Relaxed structures: Fm-3m KCl(100) on Cmcm CaSO4(010)

5 cells of KCl(100) on 2 of CaSO4(010), with [031] along [10-1]; the film is strained by −0.1% and −0.4% in the plane and +0.3% along its normal. The learned potential PET-MAD placed the film on the substrate, for up to three pairs of terminations. DFT then relaxed up to 6 Å on each side of the interface, with the rest of the substrate held and the rest of the film rigid, and the same atoms of each slab alone.

The interface (24 Ca, 30 Cl, 30 K, 96 O and 24 S atoms), relaxed in r2SCAN+rVV10:
204
Lattice="6.9452 6.9712 0 -6.9452 6.9712 0 0 0 50.4" pbc="T T F"
O -2.249 8.717 6.949
O 4.696 8.717 6.949
O -4.704 8.713 6.958
O 2.242 8.713 6.958
Ca -0.003 1.737 7.836
S -3.473 8.713 7.755
Ca -0.003 8.708 7.836
S 3.472 8.713 7.755
O 0.01 4.022 8.044
O 0 6.422 8.039
O 0.01 10.993 8.044
O 0 13.393 8.039
O -3.467 7.513 8.66
O 3.478 7.513 8.66
O -3.47 9.911 8.664
O 3.475 9.911 8.664
S 0.001 5.223 8.886
S 0.001 12.194 8.886
Ca -3.475 5.225 9.154
Ca 3.47 5.225 9.154
O -1.192 5.22 9.786
O 1.187 5.23 9.796
O -1.192 12.192 9.786
O 1.187 12.201 9.796
O -1.188 1.74 10.032
O 1.19 1.741 10.031
O -1.188 8.712 10.032
O 1.19 8.712 10.031
Ca -3.473 8.712 10.839
Ca 3.472 8.712 10.839
S 0.001 1.741 10.908
S 0.001 8.713 10.908
O -3.472 4.044 11.242
O 3.473 4.044 11.242
O -3.473 6.409 11.239
O 3.473 6.409 11.239
O 0.001 0.558 11.793
O 0.002 2.925 11.793
O 0.001 7.529 11.793
O 0.002 9.896 11.793
S -3.473 5.227 12.132
Ca 0 5.228 12.086
S 3.473 5.227 12.132
Ca 0 12.199 12.086
O -4.661 5.228 12.998
O -2.284 5.228 12.998
O 2.284 5.228 12.998
O 4.661 5.228 12.998
O -4.661 8.714 13.132
O -2.284 8.714 13.132
O 2.284 8.714 13.132
O 4.661 8.714 13.132
Ca 0 1.743 13.988
S -3.473 8.714 14.005
Ca 0 8.714 13.988
S 3.473 8.714 14.005
O 0 4.049 14.331
O 0 6.408 14.331
O 0 11.02 14.331
O 0 13.379 14.331
O -3.473 7.534 14.889
O 3.473 7.535 14.889
O -3.473 9.894 14.889
O 3.473 9.894 14.889
Ca -3.473 5.228 15.232
S 0 5.228 15.215
Ca 3.473 5.228 15.232
S 0 12.2 15.215
O -1.188 5.228 16.088
O 1.188 5.228 16.088
O -1.188 12.2 16.088
O 1.188 12.2 16.088
O -1.188 1.743 16.222
O 1.188 1.743 16.222
O -1.188 8.714 16.222
O 1.188 8.714 16.222
S 0 1.743 17.095
Ca -3.473 8.714 17.078
S 0 8.714 17.095
Ca 3.473 8.714 17.078
O -3.473 4.049 17.421
O 3.473 4.049 17.421
O -3.473 6.408 17.421
O 3.473 6.408 17.421
O 0 0.563 17.979
O 0 2.922 17.979
O 0 7.535 17.979
O 0 9.894 17.979
S -3.473 5.228 18.305
Ca 0 5.228 18.322
S 3.473 5.228 18.305
Ca 0 12.2 18.322
O -4.661 5.228 19.178
O -2.284 5.228 19.178
O 2.284 5.228 19.178
O 4.661 5.228 19.178
O -4.661 8.714 19.312
O -2.284 8.714 19.312
O 2.284 8.714 19.312
O 4.661 8.714 19.312
Ca 0.003 1.761 20.227
S -3.473 8.714 20.179
Ca -0.002 8.696 20.226
S 3.473 8.714 20.178
O -0.009 4.048 20.539
O 0.009 6.408 20.537
O -0.004 11.012 20.469
O 0.003 13.386 20.471
O -3.477 7.533 21.072
O 3.475 7.533 21.071
O -3.469 9.896 21.072
O 3.47 9.894 21.071
S 0 12.199 21.348
Ca -3.448 5.23 21.442
S 0 5.229 21.437
Ca 3.448 5.227 21.446
O -1.192 12.204 22.223
O 1.19 12.193 22.223
O -1.191 5.238 22.307
O 1.192 5.221 22.307
O 1.198 1.794 22.487
O -1.2 8.661 22.479
O -1.177 1.778 22.572
O 1.176 8.679 22.568
Ca -3.473 8.715 23.151
Ca 3.472 8.713 23.154
S 0.041 1.764 23.437
S -0.044 8.691 23.431
O -3.484 4.029 23.561
O -3.539 6.423 23.642
O 3.497 6.427 23.57
O 3.528 4.034 23.651
O 0.092 0.542 24.245
O -0.096 9.914 24.237
O 0.075 2.942 24.316
O -0.078 7.514 24.309
Ca -0.002 12.198 24.342
S -3.546 5.196 24.501
S 3.541 5.26 24.511
Ca -0.006 5.229 24.662
O -4.792 5.119 25.267
O 4.787 5.322 25.282
O -2.352 5.184 25.354
O 2.341 5.285 25.355
Cl -0.046 5.228 27.504
K 1.291 2.434 27.788
K -2.954 3.927 27.784
K 2.802 6.541 27.802
K -1.45 8 27.801
Cl 5.46 8.071 27.784
Cl 1.316 9.373 27.792
Cl -4.278 6.733 28.005
Cl -2.844 10.674 28.006
K -0.107 12.197 28.023
Cl 1.266 2.458 30.942
Cl -2.852 3.857 30.923
K -0.077 5.221 30.919
Cl 2.693 6.592 30.93
Cl -1.428 7.981 30.944
K 5.453 8.026 30.93
K 1.329 9.397 30.929
K -4.246 6.656 31.012
K -2.867 10.756 31.014
Cl -0.087 12.195 31.019
K 1.307 2.433 34.079
K -2.86 3.828 34.079
Cl -0.082 5.222 34.079
Cl -4.249 6.616 34.079
K 2.696 6.616 34.079
K -1.471 8.01 34.079
Cl 5.475 8.01 34.079
Cl 1.307 9.405 34.079
Cl -2.86 10.799 34.079
K -0.082 12.193 34.079
Cl 1.307 2.433 37.21
Cl -2.86 3.828 37.21
K -0.082 5.222 37.21
K -4.249 6.616 37.21
Cl 2.696 6.616 37.21
Cl -1.471 8.01 37.21
K 5.475 8.01 37.21
K 1.307 9.405 37.21
K -2.86 10.799 37.21
Cl -0.082 12.193 37.21
K 1.315 2.441 40.336
K -2.853 3.835 40.336
Cl -0.077 5.229 40.337
Cl -4.245 6.623 40.337
K 2.704 6.623 40.336
K -1.463 8.018 40.336
Cl 5.479 8.017 40.337
Cl 1.312 9.411 40.337
Cl -2.856 10.806 40.337
K -0.074 12.2 40.336
K -0.082 5.228 43.43
K -4.249 6.622 43.43
K 5.474 8.017 43.43
K 1.307 9.411 43.43
K -2.86 10.805 43.43
Cl 1.306 2.441 43.456
Cl -2.861 3.835 43.456
Cl 2.695 6.623 43.456
Cl -1.472 8.018 43.456
Cl -0.083 12.2 43.456

The strained slab of Fm-3m KCl(100) alone (30 Cl and 30 K atoms), relaxed in r2SCAN+rVV10:
60
Lattice="6.9452 6.9712 0 -6.9452 6.9712 0 0 0 28.8" pbc="T T F"
K 1.302 2.439 6.613
K -2.864 3.831 6.618
Cl -0.086 5.226 6.595
Cl -4.251 6.62 6.589
K 2.694 6.621 6.618
K -1.471 8.012 6.614
Cl 5.471 8.018 6.595
Cl 1.304 9.406 6.597
Cl -2.863 10.804 6.589
K -0.085 12.197 6.632
Cl 1.306 2.428 9.709
Cl -2.863 3.824 9.715
K -0.082 5.216 9.706
K -4.248 6.614 9.711
Cl 2.695 6.61 9.715
Cl -1.474 8.007 9.711
K 5.473 8.006 9.708
K 1.308 9.399 9.708
K -2.861 10.791 9.71
Cl -0.084 12.189 9.718
K 1.306 2.424 12.835
K -2.861 3.818 12.835
Cl -0.083 5.212 12.835
Cl -4.25 6.606 12.835
K 2.695 6.606 12.835
K -1.472 8.001 12.835
Cl 5.473 8.001 12.835
Cl 1.306 9.395 12.835
Cl -2.861 10.789 12.835
K -0.083 12.183 12.835
Cl 1.306 2.424 15.965
Cl -2.861 3.818 15.965
K -0.083 5.212 15.965
K -4.25 6.606 15.965
Cl 2.695 6.606 15.965
Cl -1.472 8.001 15.965
K 5.473 8.001 15.965
K 1.306 9.395 15.965
K -2.861 10.789 15.965
Cl -0.083 12.183 15.965
K 1.313 2.431 19.091
K -2.854 3.825 19.091
Cl -0.079 5.219 19.092
Cl -4.246 6.613 19.092
K 2.702 6.613 19.091
K -1.465 8.008 19.091
Cl 5.477 8.007 19.092
Cl 1.31 9.401 19.092
Cl -2.857 10.796 19.092
K -0.076 12.19 19.091
Cl 1.305 2.431 22.211
Cl -2.862 3.825 22.211
K -0.083 5.218 22.185
K -4.25 6.612 22.185
Cl 2.694 6.614 22.211
Cl -1.473 8.008 22.211
K 5.473 8.007 22.185
K 1.306 9.401 22.185
K -2.861 10.795 22.185
Cl -0.084 12.191 22.211
